Relaxed structures from a DFT study of Nb on Mo's site beside a vacancy of Se in free-standing monolayer 2H-MoSe2

They can include metastable forms and reference structures, such as a clean host or a free molecule. Learned potentials proposed many of the starting structures, and made any amorphous part.

A slab (Mo35NbSe71, charge +2, net moment 3 μB), relaxed in r2SCAN+rVV10:
107
Lattice="19.822 0 0 -9.911 17.1663 0 0 0 19" pbc="T T F"
Se 0 1.943 7.79
Se 3.318 1.928 7.81
Se 16.504 1.928 7.81
Se -1.68 4.778 7.794
Se 1.68 4.779 7.794
Se -8.241 16.179 7.789
Se 8.241 16.18 7.789
Se 6.612 1.917 7.868
Se 9.911 1.914 7.881
Se 13.21 1.917 7.868
Se 4.963 4.775 7.871
Se 8.262 4.773 7.886
Se 11.56 4.773 7.886
Se 14.859 4.775 7.871
Se -3.313 7.632 7.865
Se 0 7.628 7.855
Se 3.312 7.632 7.865
Se 6.611 7.631 7.884
Se 9.911 7.631 7.889
Se 13.211 7.631 7.884
Se -4.956 10.488 7.877
Se -1.653 10.491 7.869
Se 1.653 10.49 7.87
Se 4.955 10.488 7.878
Se 8.26 10.487 7.885
Se 11.562 10.487 7.885
Se -6.605 13.34 7.868
Se 6.604 13.339 7.868
Se 9.911 13.346 7.871
Se -3.304 13.35 7.872
Se 0 13.352 7.871
Se 3.303 13.35 7.872
Se -4.947 16.215 7.856
Se -1.649 16.216 7.872
Se 1.648 16.216 7.872
Se 4.947 16.215 7.856
Nb 0 0.001 9.436
Mo -1.648 2.887 9.422
Mo 1.648 2.888 9.422
Mo 3.286 0.026 9.481
Mo 6.604 0.009 9.524
Mo 9.911 0.005 9.536
Mo 13.218 0.009 9.524
Mo 16.535 0.026 9.481
Mo 4.944 2.861 9.52
Mo 8.255 2.863 9.541
Mo 11.567 2.863 9.541
Mo 14.877 2.861 9.519
Mo -3.291 5.718 9.518
Mo 0 5.673 9.473
Mo 3.29 5.718 9.519
Mo 6.605 5.724 9.543
Mo 9.911 5.725 9.549
Mo 13.217 5.724 9.542
Mo -4.952 8.581 9.539
Mo -1.655 8.574 9.521
Mo 1.654 8.574 9.521
Mo 4.952 8.581 9.539
Mo 8.258 8.583 9.548
Mo 11.563 8.583 9.548
Mo -6.604 11.442 9.539
Mo -3.303 11.442 9.534
Mo 0 11.442 9.53
Mo 3.303 11.442 9.534
Mo 6.604 11.442 9.539
Mo 9.911 11.449 9.542
Mo -8.254 14.306 9.52
Mo -4.96 14.311 9.524
Mo -1.653 14.306 9.531
Mo 1.652 14.306 9.531
Mo 4.96 14.311 9.524
Mo 8.254 14.306 9.52
Se 3.218 1.919 11.135
Se 16.603 1.919 11.135
Se -1.616 4.708 11.144
Se 1.616 4.708 11.144
Se 6.588 1.909 11.191
Se 9.911 1.908 11.2
Se 13.234 1.909 11.19
Se 4.939 4.764 11.185
Se 8.254 4.767 11.205
Se 11.567 4.767 11.205
Se 14.883 4.764 11.184
Se -3.292 7.616 11.189
Se 0 7.584 11.156
Se 3.291 7.616 11.189
Se 6.6 7.629 11.205
Se 9.911 7.632 11.211
Se 13.221 7.629 11.205
Se -4.95 10.49 11.199
Se -1.648 10.479 11.188
Se 1.648 10.479 11.188
Se 4.95 10.49 11.2
Se 8.257 10.496 11.204
Se 11.564 10.496 11.204
Se -6.609 13.362 11.189
Se -3.309 13.358 11.19
Se 0 13.351 11.191
Se 3.309 13.358 11.19
Se 6.609 13.362 11.189
Se 9.911 13.369 11.185
Se -4.982 16.236 11.165
Se -1.659 16.216 11.19
Se 1.659 16.216 11.19
Se 4.981 16.236 11.165
Se -8.268 16.254 11.166
Se 8.268 16.255 11.166

A slab (Mo35NbSe71, charge +2, net moment 5 μB), relaxed in r2SCAN+rVV10:
107
Lattice="19.822 0 0 -9.911 17.1663 0 0 0 19" pbc="T T F"
Se 3.394 1.882 7.768
Se 16.432 1.888 7.768
Se -1.669 4.839 7.799
Se 1.669 4.854 7.79
Se -8.229 16.173 7.835
Se 8.224 16.166 7.825
Se 6.642 1.91 7.878
Se 9.912 1.907 7.89
Se 13.183 1.911 7.881
Se -0.001 1.967 7.882
Se 4.979 4.781 7.866
Se 8.27 4.776 7.895
Se 11.554 4.775 7.897
Se 14.844 4.779 7.872
Se 6.618 7.64 7.9
Se 9.911 7.634 7.904
Se 13.205 7.64 7.901
Se -3.319 7.652 7.878
Se -0.002 7.674 7.862
Se 3.321 7.657 7.876
Se -4.957 10.491 7.898
Se -1.656 10.501 7.895
Se 1.655 10.502 7.895
Se 4.957 10.492 7.897
Se 8.26 10.489 7.91
Se 11.563 10.488 7.911
Se -6.601 13.331 7.897
Se -3.294 13.342 7.897
Se -0.001 13.348 7.895
Se 3.295 13.344 7.896
Se 6.6 13.329 7.897
Se 9.91 13.34 7.9
Se -4.917 16.187 7.872
Se -1.639 16.207 7.891
Se 1.641 16.206 7.89
Se 4.921 16.192 7.875
Mo 1.791 2.898 9.361
Mo 18.033 2.874 9.377
Mo 3.33 0.008 9.494
Mo 6.617 0.004 9.539
Mo 13.203 0.006 9.54
Mo 16.501 0.018 9.495
Mo 14.874 2.849 9.516
Mo 4.952 2.852 9.51
Mo -3.305 5.725 9.513
Mo 0 5.745 9.486
Mo 3.306 5.728 9.508
Mo 6.609 5.723 9.548
Mo -1.655 8.583 9.541
Mo 1.653 8.582 9.54
Mo -8.252 14.304 9.547
Mo -4.951 14.298 9.549
Mo 4.952 14.298 9.549
Mo 8.249 14.301 9.548
Nb 9.886 17.161 9.464
Mo 9.912 0.002 9.555
Mo 8.27 2.865 9.552
Mo 11.552 2.863 9.553
Mo 9.912 5.728 9.563
Mo 13.212 5.725 9.551
Mo -4.955 8.587 9.557
Mo 4.957 8.589 9.556
Mo 8.265 8.584 9.568
Mo 11.557 8.582 9.568
Mo -6.6 11.438 9.566
Mo -3.307 11.44 9.561
Mo 0 11.445 9.558
Mo 3.307 11.442 9.56
Mo 6.598 11.436 9.565
Mo 9.911 11.447 9.568
Mo -1.646 14.304 9.557
Mo 1.645 14.303 9.557
Se 3.254 1.908 11.149
Se -1.625 4.704 11.118
Se 1.627 4.71 11.116
Se 6.597 1.915 11.192
Se 9.91 1.907 11.219
Se 13.225 1.914 11.194
Se 16.566 1.905 11.163
Se 4.942 4.759 11.178
Se 8.256 4.77 11.216
Se 11.566 4.769 11.217
Se 14.88 4.758 11.181
Se -3.297 7.611 11.199
Se -0.001 7.616 11.186
Se 3.299 7.612 11.196
Se 6.605 7.625 11.217
Se 9.911 7.628 11.232
Se 13.218 7.626 11.219
Se -4.951 10.484 11.227
Se -1.652 10.482 11.214
Se 1.652 10.481 11.213
Se 4.95 10.485 11.227
Se 8.256 10.492 11.227
Se 11.565 10.491 11.227
Se -0.001 13.349 11.221
Se -6.604 13.355 11.212
Se -3.301 13.352 11.217
Se 3.301 13.353 11.217
Se 6.603 13.353 11.212
Se 9.91 13.365 11.211
Se -4.955 16.222 11.184
Se -1.653 16.217 11.211
Se 1.654 16.216 11.212
Se 4.959 16.224 11.182
Se -8.249 16.258 11.169
Se 8.241 16.253 11.182

A slab (Mo35NbSe71, charge +2, net moment 1 μB), relaxed in r2SCAN+rVV10:
107
Lattice="19.822 0 0 -9.911 17.1663 0 0 0 19" pbc="T T F"
Se 0.001 1.941 7.793
Se 3.316 1.929 7.812
Se 16.504 1.929 7.811
Se -1.681 4.779 7.797
Se 1.681 4.778 7.8
Se -8.24 16.179 7.787
Se 8.239 16.179 7.79
Se 6.613 1.918 7.87
Se 9.911 1.913 7.883
Se 13.208 1.918 7.872
Se 4.963 4.773 7.874
Se 8.26 4.773 7.888
Se 11.561 4.774 7.889
Se 14.859 4.773 7.873
Se -3.311 7.632 7.869
Se 0 7.627 7.857
Se 3.31 7.632 7.867
Se 6.611 7.632 7.887
Se 9.911 7.629 7.891
Se 13.21 7.631 7.886
Se -4.955 10.486 7.88
Se -1.655 10.49 7.872
Se 1.653 10.491 7.873
Se 4.955 10.485 7.88
Se 8.258 10.486 7.887
Se 11.563 10.487 7.887
Se -6.606 13.339 7.871
Se 3.301 13.35 7.874
Se 6.605 13.34 7.87
Se 9.911 13.344 7.874
Se -3.303 13.351 7.874
Se 0 13.35 7.874
Se -4.949 16.214 7.861
Se -1.65 16.216 7.875
Se 1.649 16.217 7.875
Se 4.946 16.213 7.857
Mo -1.646 2.887 9.423
Mo 1.647 2.885 9.427
Nb -9.907 17.162 9.435
Mo 3.283 0.028 9.483
Mo 6.603 0.011 9.527
Mo 9.91 0.002 9.539
Mo 13.219 0.008 9.527
Mo 16.531 0.026 9.483
Mo 4.944 2.858 9.522
Mo 8.256 2.863 9.543
Mo 11.564 2.864 9.544
Mo 14.879 2.86 9.522
Mo -3.293 5.717 9.521
Mo -0.001 5.673 9.476
Mo 3.293 5.72 9.522
Mo 6.604 5.725 9.545
Mo 13.219 5.724 9.545
Mo -4.954 8.579 9.542
Mo -1.652 8.574 9.524
Mo 1.653 8.573 9.524
Mo 4.95 8.578 9.541
Mo -6.602 11.442 9.542
Mo -3.304 11.443 9.537
Mo -0.002 11.44 9.532
Mo 3.305 11.442 9.537
Mo 6.601 11.443 9.541
Mo 9.91 11.446 9.544
Mo -8.256 14.309 9.522
Mo -4.961 14.308 9.527
Mo -1.651 14.306 9.534
Mo 1.65 14.308 9.534
Mo 4.959 14.309 9.526
Mo 8.255 14.306 9.522
Mo 9.91 5.723 9.552
Mo 8.26 8.583 9.551
Mo 11.562 8.584 9.551
Se 3.217 1.92 11.139
Se 16.606 1.919 11.137
Se -1.617 4.708 11.147
Se 1.617 4.709 11.146
Se 6.589 1.909 11.193
Se 9.911 1.906 11.203
Se 13.233 1.909 11.192
Se 4.939 4.762 11.187
Se 8.253 4.767 11.208
Se 11.568 4.768 11.208
Se 14.883 4.761 11.188
Se -3.291 7.616 11.191
Se 0 7.583 11.16
Se 3.29 7.617 11.193
Se 6.601 7.63 11.207
Se 9.911 7.63 11.213
Se 13.22 7.629 11.208
Se -4.95 10.488 11.202
Se -1.65 10.479 11.191
Se 1.649 10.48 11.19
Se 4.95 10.488 11.202
Se 8.255 10.497 11.206
Se 11.565 10.497 11.206
Se 0 13.349 11.194
Se -6.611 13.362 11.191
Se -3.308 13.358 11.193
Se 3.307 13.358 11.192
Se 6.61 13.363 11.191
Se 9.911 13.368 11.186
Se -4.983 16.236 11.166
Se -1.661 16.216 11.193
Se 1.66 16.217 11.193
Se 4.981 16.234 11.168
Se -8.268 16.255 11.169
Se 8.267 16.256 11.165

A slab (Mo35NbSe71, net moment 1 μB), relaxed in r2SCAN+rVV10:
107
Lattice="19.822 0 0 -9.911 17.1663 0 0 0 19" pbc="T T F"
Se -0.001 1.938 7.787
Se 3.315 1.928 7.824
Se 16.507 1.928 7.827
Se -1.68 4.771 7.814
Se 1.679 4.772 7.812
Se -8.247 16.18 7.806
Se 8.245 16.18 7.807
Se 6.611 1.915 7.881
Se 9.912 1.912 7.895
Se 13.212 1.915 7.884
Se 4.962 4.774 7.882
Se 8.261 4.772 7.896
Se 11.561 4.772 7.897
Se 14.86 4.774 7.885
Se -3.311 7.63 7.878
Se 0 7.626 7.866
Se 3.311 7.631 7.877
Se 6.611 7.631 7.894
Se 9.911 7.631 7.9
Se 13.211 7.631 7.895
Se -4.956 10.487 7.89
Se -1.653 10.489 7.881
Se 1.653 10.489 7.881
Se 4.956 10.488 7.891
Se 8.259 10.489 7.895
Se 11.562 10.488 7.895
Se -6.605 13.34 7.879
Se -3.304 13.35 7.883
Se 6.605 13.341 7.881
Se 9.91 13.347 7.889
Se 0 13.351 7.885
Se 3.304 13.35 7.885
Se -4.951 16.214 7.871
Se -1.649 16.215 7.883
Se 1.65 16.215 7.885
Se 4.951 16.214 7.874
Mo -1.636 2.873 9.435
Mo 1.635 2.873 9.432
Nb 0 0.014 9.451
Mo 3.283 0.028 9.491
Mo 6.605 0.005 9.534
Mo 9.911 0 9.545
Mo 13.217 0.005 9.537
Mo 16.539 0.028 9.494
Mo 4.942 2.862 9.528
Mo 8.254 2.864 9.549
Mo 14.88 2.862 9.532
Mo -3.293 5.718 9.529
Mo 0 5.675 9.483
Mo 3.292 5.718 9.527
Mo 6.605 5.724 9.549
Mo -4.952 8.579 9.548
Mo -1.653 8.573 9.531
Mo 1.653 8.573 9.53
Mo 4.952 8.578 9.547
Mo -6.605 11.444 9.548
Mo -3.302 11.442 9.542
Mo 0 11.439 9.538
Mo 3.301 11.442 9.543
Mo 6.604 11.444 9.549
Mo -8.251 14.307 9.531
Mo -4.961 14.307 9.534
Mo -1.653 14.306 9.54
Mo 1.653 14.306 9.541
Mo 4.961 14.307 9.536
Mo 8.25 14.307 9.532
Mo 11.568 2.864 9.551
Mo 9.911 5.723 9.556
Mo 13.216 5.724 9.551
Mo 8.257 8.584 9.555
Mo 11.564 8.584 9.556
Mo 9.911 11.445 9.55
Se 3.218 1.918 11.142
Se 16.605 1.918 11.146
Se -1.616 4.704 11.149
Se 1.616 4.704 11.147
Se 6.587 1.907 11.195
Se 9.91 1.907 11.204
Se 13.234 1.907 11.198
Se 4.94 4.763 11.19
Se 8.254 4.767 11.21
Se 11.567 4.768 11.211
Se 14.882 4.764 11.193
Se -3.291 7.617 11.195
Se 0 7.583 11.164
Se 3.291 7.616 11.194
Se 6.601 7.629 11.209
Se 9.911 7.631 11.213
Se 13.22 7.63 11.21
Se -4.95 10.49 11.203
Se -1.648 10.479 11.194
Se 1.648 10.478 11.194
Se 4.95 10.489 11.204
Se 8.257 10.496 11.209
Se 11.565 10.497 11.209
Se -0.001 13.349 11.195
Se -6.609 13.361 11.197
Se -3.309 13.357 11.195
Se 3.308 13.356 11.197
Se 6.609 13.361 11.198
Se 9.911 13.368 11.189
Se -4.985 16.235 11.17
Se -1.66 16.214 11.196
Se 1.658 16.214 11.198
Se 4.985 16.235 11.173
Se -8.269 16.254 11.174
Se 8.27 16.253 11.176

A slab (Mo35NbSe71, net moment 3 μB), relaxed in r2SCAN+rVV10:
107
Lattice="19.822 0 0 -9.911 17.1663 0 0 0 19" pbc="T T F"
Se 3.354 1.907 7.805
Se 16.459 1.889 7.792
Se -0.009 1.958 7.838
Se -1.67 4.843 7.779
Se 1.672 4.793 7.824
Se -8.236 16.175 7.808
Se 8.245 16.191 7.842
Se 6.624 1.909 7.882
Se 9.907 1.908 7.894
Se 13.193 1.909 7.88
Se 4.962 4.773 7.887
Se 8.261 4.772 7.898
Se 11.554 4.772 7.897
Se 14.851 4.778 7.872
Se -3.314 7.648 7.883
Se 0.003 7.642 7.878
Se 3.311 7.64 7.884
Se 6.609 7.633 7.904
Se 9.907 7.633 7.906
Se 13.207 7.638 7.898
Se -4.958 10.494 7.9
Se -1.651 10.497 7.892
Se 1.655 10.494 7.897
Se 4.956 10.489 7.903
Se 8.258 10.492 7.91
Se 11.56 10.491 7.907
Se -6.609 13.344 7.899
Se -3.299 13.348 7.893
Se 0.001 13.349 7.895
Se 3.303 13.346 7.898
Se 6.611 13.342 7.899
Se 9.911 13.348 7.901
Se -4.941 16.206 7.879
Se -1.644 16.209 7.89
Se 1.647 16.209 7.892
Se 4.931 16.195 7.871
Mo 1.723 2.842 9.423
Mo 18.081 2.931 9.377
Nb 0.062 0.007 9.47
Mo 3.295 0.021 9.502
Mo 6.615 0.003 9.539
Mo 13.215 0.003 9.54
Mo 16.494 0.003 9.504
Mo 4.954 2.846 9.528
Mo 14.872 2.855 9.514
Mo -3.299 5.719 9.514
Mo -0.008 5.701 9.499
Mo 3.295 5.727 9.527
Mo 13.214 5.725 9.546
Mo -1.652 8.584 9.54
Mo 1.655 8.579 9.544
Mo -8.261 14.313 9.549
Mo -4.952 14.304 9.546
Mo 4.958 14.308 9.549
Mo 8.262 14.309 9.549
Mo 9.912 0 9.551
Mo 8.259 2.863 9.553
Mo 11.559 2.859 9.55
Mo 6.607 5.72 9.553
Mo 9.909 5.724 9.559
Mo -4.957 8.586 9.554
Mo 4.951 8.581 9.558
Mo 8.258 8.584 9.565
Mo 11.559 8.584 9.563
Mo -6.606 11.444 9.561
Mo -3.302 11.444 9.555
Mo 0 11.443 9.554
Mo 3.304 11.443 9.559
Mo 6.601 11.443 9.564
Mo 9.913 11.448 9.565
Mo -1.65 14.305 9.551
Mo 1.651 14.304 9.553
Se 16.589 1.913 11.141
Se -1.631 4.711 11.146
Se 1.626 4.689 11.138
Se 3.251 1.903 11.172
Se 6.596 1.906 11.2
Se 9.91 1.906 11.211
Se 13.232 1.913 11.193
Se 4.937 4.757 11.187
Se 8.254 4.766 11.214
Se 11.567 4.767 11.209
Se 14.882 4.759 11.179
Se -3.296 7.612 11.193
Se 0 7.597 11.18
Se 3.292 7.612 11.206
Se 6.601 7.624 11.216
Se 9.909 7.628 11.221
Se 13.218 7.626 11.213
Se -4.951 10.489 11.215
Se -1.65 10.482 11.209
Se 1.65 10.481 11.21
Se 4.95 10.487 11.22
Se 8.257 10.494 11.221
Se 11.565 10.493 11.221
Se -6.608 13.362 11.207
Se -3.304 13.355 11.209
Se 0 13.351 11.211
Se 3.306 13.355 11.211
Se 6.611 13.362 11.212
Se 9.913 13.367 11.212
Se -4.97 16.23 11.179
Se -1.655 16.215 11.206
Se 1.657 16.216 11.206
Se 4.962 16.224 11.193
Se -8.244 16.255 11.21
Se 8.269 16.271 11.176

A slab (Mo35NbSe71, charge +1, net moment 2 μB), relaxed in r2SCAN+rVV10:
107
Lattice="19.822 0 0 -9.911 17.1663 0 0 0 19" pbc="T T F"
Se -0.001 1.94 7.791
Se 3.315 1.931 7.817
Se 16.507 1.929 7.816
Se -1.681 4.777 7.804
Se 1.681 4.776 7.805
Se -8.239 16.18 7.789
Se 8.239 16.18 7.79
Se 6.614 1.917 7.873
Se 9.911 1.911 7.887
Se 13.209 1.918 7.874
Se 4.962 4.772 7.877
Se 8.26 4.774 7.89
Se 11.562 4.773 7.89
Se 14.859 4.772 7.877
Se -3.31 7.631 7.871
Se -0.001 7.625 7.86
Se 3.31 7.632 7.871
Se 6.612 7.631 7.889
Se 9.91 7.628 7.893
Se 13.21 7.632 7.889
Se -4.956 10.484 7.882
Se -1.655 10.49 7.876
Se 1.655 10.49 7.876
Se 4.954 10.485 7.882
Se 8.257 10.488 7.888
Se 11.565 10.486 7.888
Se -6.607 13.341 7.874
Se -3.301 13.35 7.876
Se -0.001 13.349 7.877
Se 6.606 13.34 7.874
Se 9.91 13.342 7.875
Se 3.301 13.351 7.877
Se -4.949 16.212 7.863
Se -1.65 16.216 7.877
Se 1.651 16.216 7.878
Se 4.947 16.212 7.863
Mo -1.643 2.884 9.428
Mo 1.641 2.881 9.43
Nb -9.91 17.163 9.433
Mo 3.284 0.029 9.484
Mo 6.602 0.008 9.528
Mo 9.911 -0.001 9.54
Mo 13.219 0.009 9.529
Mo 16.535 0.027 9.484
Mo 4.944 2.857 9.523
Mo 8.256 2.865 9.544
Mo 11.565 2.864 9.545
Mo 14.879 2.857 9.524
Mo -3.294 5.718 9.524
Mo 0 5.673 9.479
Mo 3.294 5.72 9.524
Mo 6.603 5.724 9.546
Mo 13.218 5.725 9.546
Mo -4.951 8.577 9.543
Mo -1.652 8.574 9.526
Mo 1.651 8.573 9.526
Mo 4.952 8.577 9.542
Mo -6.602 11.442 9.542
Mo -3.306 11.443 9.538
Mo 0 11.439 9.534
Mo 3.305 11.444 9.538
Mo 6.6 11.442 9.542
Mo 9.912 11.443 9.543
Mo -8.26 14.31 9.521
Mo -4.958 14.306 9.527
Mo -1.651 14.307 9.535
Mo 1.65 14.307 9.535
Mo 4.959 14.307 9.528
Mo 8.259 14.311 9.521
Mo 9.911 5.721 9.552
Mo 8.261 8.585 9.551
Mo 11.56 8.584 9.551
Se 3.217 1.919 11.139
Se 16.607 1.918 11.139
Se -1.618 4.709 11.147
Se 1.619 4.708 11.146
Se 6.59 1.908 11.192
Se 9.91 1.905 11.201
Se 13.233 1.909 11.193
Se 4.94 4.761 11.187
Se 8.253 4.768 11.207
Se 11.569 4.768 11.207
Se 14.881 4.761 11.187
Se -3.29 7.617 11.192
Se -0.001 7.582 11.161
Se 3.29 7.617 11.192
Se 6.603 7.63 11.206
Se 9.91 7.629 11.211
Se 13.219 7.63 11.206
Se -4.951 10.488 11.201
Se -1.65 10.48 11.19
Se 1.65 10.479 11.19
Se 4.949 10.487 11.201
Se 8.256 10.497 11.204
Se 11.566 10.497 11.205
Se -0.001 13.348 11.193
Se -6.613 13.363 11.188
Se -3.307 13.357 11.192
Se 3.307 13.358 11.192
Se 6.613 13.363 11.189
Se 9.91 13.366 11.184
Se -4.984 16.234 11.165
Se -1.661 16.217 11.192
Se 1.661 16.216 11.193
Se 4.983 16.234 11.167
Se -8.268 16.256 11.166
Se 8.269 16.257 11.166

A slab (Mo35NbSe71, charge +1, net moment 4 μB), relaxed in r2SCAN+rVV10:
107
Lattice="19.822 0 0 -9.911 17.1663 0 0 0 19" pbc="T T F"
Se 3.383 1.889 7.771
Se 16.439 1.889 7.771
Se -1.664 4.822 7.804
Se 1.665 4.821 7.805
Se -8.24 16.181 7.818
Se 8.241 16.181 7.817
Se 6.633 1.909 7.884
Se 9.911 1.906 7.896
Se 13.189 1.909 7.883
Se 0 1.957 7.854
Se 4.975 4.775 7.873
Se 8.267 4.773 7.899
Se 11.555 4.773 7.899
Se 14.848 4.775 7.873
Se -3.317 7.645 7.88
Se 3.318 7.644 7.879
Se 6.616 7.637 7.903
Se 9.911 7.633 7.907
Se 13.207 7.638 7.903
Se 0 7.661 7.861
Se -4.958 10.492 7.898
Se -1.656 10.497 7.895
Se 1.657 10.497 7.895
Se 4.959 10.492 7.898
Se 8.26 10.491 7.91
Se 11.562 10.491 7.91
Se -6.609 13.341 7.897
Se -3.299 13.346 7.895
Se 0 13.348 7.894
Se 3.299 13.346 7.895
Se 6.61 13.341 7.897
Se 9.911 13.345 7.899
Se -4.935 16.197 7.875
Se -1.644 16.207 7.891
Se 1.645 16.207 7.891
Se 4.935 16.197 7.875
Mo 1.784 2.855 9.385
Mo 18.038 2.857 9.384
Mo 3.307 0.021 9.5
Mo 6.612 0.001 9.54
Mo 13.211 0.001 9.54
Mo 16.515 0.02 9.499
Mo 4.948 2.852 9.519
Mo 14.874 2.851 9.519
Mo -3.303 5.718 9.514
Mo 0 5.741 9.491
Mo 3.304 5.718 9.514
Mo -1.651 8.577 9.54
Mo 1.652 8.577 9.539
Mo -8.26 14.312 9.547
Mo -4.954 14.302 9.548
Mo 4.954 14.302 9.547
Mo 8.261 14.313 9.547
Nb 9.912 17.159 9.469
Mo 8.266 2.863 9.555
Mo 11.557 2.863 9.555
Mo 6.609 5.721 9.552
Mo 9.911 5.726 9.564
Mo 13.214 5.721 9.552
Mo -4.954 8.586 9.556
Mo 4.954 8.586 9.556
Mo 8.264 8.584 9.568
Mo 11.558 8.584 9.568
Mo -6.602 11.442 9.563
Mo -3.308 11.442 9.558
Mo 0 11.443 9.554
Mo 3.309 11.442 9.558
Mo 6.602 11.442 9.563
Mo 9.911 11.448 9.567
Mo -1.648 14.303 9.554
Mo 1.649 14.303 9.554
Mo 0 17.164 9.554
Se -1.622 4.696 11.122
Se 1.623 4.695 11.121
Se 3.253 1.902 11.172
Se 6.594 1.91 11.196
Se 9.911 1.904 11.216
Se 13.229 1.91 11.196
Se 16.57 1.902 11.171
Se 4.941 4.756 11.184
Se 8.255 4.768 11.217
Se 11.567 4.768 11.217
Se 14.882 4.756 11.184
Se -3.295 7.607 11.197
Se 0.001 7.611 11.188
Se 3.296 7.607 11.197
Se 6.603 7.626 11.216
Se 9.911 7.629 11.229
Se 13.219 7.626 11.217
Se -4.951 10.487 11.223
Se -1.652 10.48 11.208
Se 1.653 10.48 11.208
Se 4.952 10.487 11.223
Se 8.257 10.495 11.225
Se 11.566 10.495 11.225
Se 0 13.348 11.215
Se -6.61 13.363 11.211
Se -3.304 13.354 11.213
Se 3.305 13.354 11.213
Se 6.611 13.363 11.21
Se 9.911 13.369 11.211
Se -4.969 16.226 11.183
Se -1.657 16.214 11.209
Se 1.658 16.214 11.209
Se 4.969 16.225 11.183
Se -8.256 16.261 11.192
Se 8.256 16.261 11.192

A slab (Mo35NbSe71, net moment 1 μB), relaxed in HSE06:
107
Lattice="19.6876 0 0 -9.8438 17.05 0 0 0 19" pbc="T T F"
Se 0 1.927 7.797
Se 3.296 1.917 7.826
Se 16.392 1.917 7.826
Se -1.671 4.74 7.815
Se 1.67 4.74 7.814
Se -8.186 16.067 7.802
Se 8.185 16.066 7.801
Se 6.569 1.903 7.884
Se 9.844 1.9 7.897
Se 13.119 1.903 7.884
Se 4.93 4.743 7.886
Se 8.206 4.741 7.9
Se 11.481 4.741 7.9
Se 14.757 4.744 7.885
Se -3.29 7.581 7.88
Se 0 7.574 7.87
Se 3.289 7.581 7.88
Se 6.566 7.58 7.898
Se 9.844 7.58 7.904
Se 13.121 7.58 7.898
Se -4.922 10.416 7.893
Se -1.642 10.419 7.884
Se 1.642 10.418 7.883
Se 4.922 10.416 7.893
Se 8.203 10.417 7.898
Se 11.484 10.417 7.898
Se -6.558 13.248 7.881
Se 6.558 13.248 7.881
Se -3.28 13.259 7.885
Se 0 13.261 7.888
Se 3.28 13.259 7.885
Se 9.844 13.256 7.889
Se -4.916 16.105 7.874
Se -1.637 16.105 7.886
Se 1.638 16.105 7.886
Se 4.916 16.105 7.874
Nb -0.001 0 9.438
Mo -1.634 2.859 9.429
Mo 1.634 2.858 9.429
Mo 3.262 0.031 9.487
Mo 6.562 0.006 9.53
Mo 9.844 0.001 9.54
Mo 13.126 0.006 9.529
Mo 16.426 0.031 9.487
Mo 4.911 2.843 9.524
Mo 8.199 2.845 9.546
Mo 11.489 2.846 9.546
Mo 14.777 2.844 9.524
Mo 0 5.635 9.48
Mo -3.271 5.68 9.523
Mo 3.271 5.679 9.523
Mo 6.561 5.686 9.546
Mo 13.126 5.686 9.546
Mo -4.919 8.521 9.543
Mo -1.642 8.515 9.526
Mo 1.642 8.515 9.526
Mo 4.918 8.521 9.543
Mo -6.559 11.366 9.543
Mo -3.279 11.365 9.538
Mo 0 11.361 9.534
Mo 3.279 11.365 9.538
Mo 6.559 11.366 9.543
Mo 9.844 11.367 9.544
Mo -8.194 14.209 9.523
Mo -4.926 14.21 9.529
Mo -1.642 14.21 9.536
Mo 1.642 14.21 9.536
Mo 4.926 14.21 9.529
Mo 8.193 14.209 9.522
Mo 9.844 5.685 9.553
Mo 8.201 8.527 9.552
Mo 11.486 8.527 9.552
Se 3.203 1.905 11.132
Se 16.484 1.905 11.132
Se -1.608 4.676 11.138
Se 1.607 4.676 11.137
Se 6.545 1.895 11.184
Se 9.844 1.894 11.192
Se 13.144 1.895 11.184
Se 4.907 4.732 11.18
Se 8.198 4.736 11.2
Se 11.489 4.736 11.2
Se 14.78 4.732 11.18
Se 0 7.531 11.151
Se -3.269 7.565 11.183
Se 3.269 7.565 11.183
Se 6.556 7.578 11.199
Se 9.844 7.581 11.203
Se 13.131 7.578 11.199
Se -4.917 10.419 11.192
Se -1.637 10.408 11.182
Se 1.637 10.408 11.182
Se 4.916 10.419 11.192
Se 8.201 10.427 11.197
Se 11.486 10.427 11.198
Se -6.564 13.271 11.184
Se -3.286 13.266 11.184
Se 0 13.259 11.183
Se 3.286 13.266 11.184
Se 6.564 13.271 11.184
Se 9.844 13.28 11.174
Se -8.211 16.14 11.161
Se -4.95 16.125 11.157
Se -1.647 16.105 11.185
Se 1.648 16.105 11.185
Se 4.951 16.125 11.157
Se 8.21 16.139 11.162
